Relaxed crystal structures

EuPd (Cmcm), relaxed in r2SCAN:
{"group": "Cmcm", "cell": {"a": 4.048, "b": 11.089, "c": 4.421}, "sites": [["Eu", "4c", 0, 0.1394, 0.25], ["Pd", "4c", 0, 0.421, 0.25]]}

EuRhPd (Imma), relaxed in r2SCAN:
{"group": "Imma", "cell": {"a": 5.352, "b": 5.441, "c": 7.746}, "sites": [["Eu", "4e", 0, 0.25, 0.6219], ["Pd", "4a", 0, 0, 0], ["Rh", "4c", 0.25, 0.25, 0.25]]}

EuPdPt (Imma), relaxed in r2SCAN:
{"group": "Imma", "cell": {"a": 5.468, "b": 5.483, "c": 7.761}, "sites": [["Eu", "4e", 0, 0.25, 0.6233], ["Pd", "4a", 0, 0, 0], ["Pt", "4c", 0.25, 0.25, 0.25]]}

EuPdPt2 (R-3m), relaxed in r2SCAN:
{"group": "R-3m", "cell": {"a": 5.403, "c": 26.824}, "sites": [["Eu", "3a", 0, 0, 0], ["Eu", "6c", 0, 0, 0.1407], ["Pd", "3b", 0, 0, 0.5], ["Pd", "6c", 0, 0, 0.3325], ["Pt", "18h", 0.501, 0.499, 0.084]]}

Eu3Pd4Si4 (Immm), relaxed in r2SCAN:
{"group": "Immm", "cell": {"a": 4.247, "b": 4.213, "c": 24.493}, "sites": [["Eu", "2a", 0, 0, 0], ["Eu", "4j", 0.5, 0, 0.3548], ["Pd", "4j", 0.5, 0, 0.099], ["Pd", "4i", 0, 0, 0.2485], ["Si", "4j", 0.5, 0, 0.1986], ["Si", "4i", 0, 0, 0.4523]]}

Eu2RhPd2Si3 (Amm2), relaxed in r2SCAN:
{"group": "Amm2", "cell": {"a": 4.172, "b": 4.18, "c": 17.26}, "sites": [["Eu", "2b", 0.5, 0, 0.149], ["Eu", "2a", 0, 0, 0.3512], ["Rh", "2a", 0, 0, -0.0006], ["Pd", "2b", 0.5, 0, 0.499], ["Pd", "2a", 0, 0, 0.7125], ["Si", "2a", 0, 0, 0.5716], ["Si", "2b", 0.5, 0, 0.7882], ["Si", "2b", 0.5, 0, 0.9258]]}

EuPdGa (Pnma), relaxed in r2SCAN:
{"group": "Pnma", "cell": {"a": 7.26, "b": 4.526, "c": 7.679}, "sites": [["Eu", "4c", 0.0177, 0.25, 0.6898], ["Pd", "4c", 0.301, 0.25, 0.3994], ["Ga", "4c", 0.1676, 0.25, 0.0771]]}
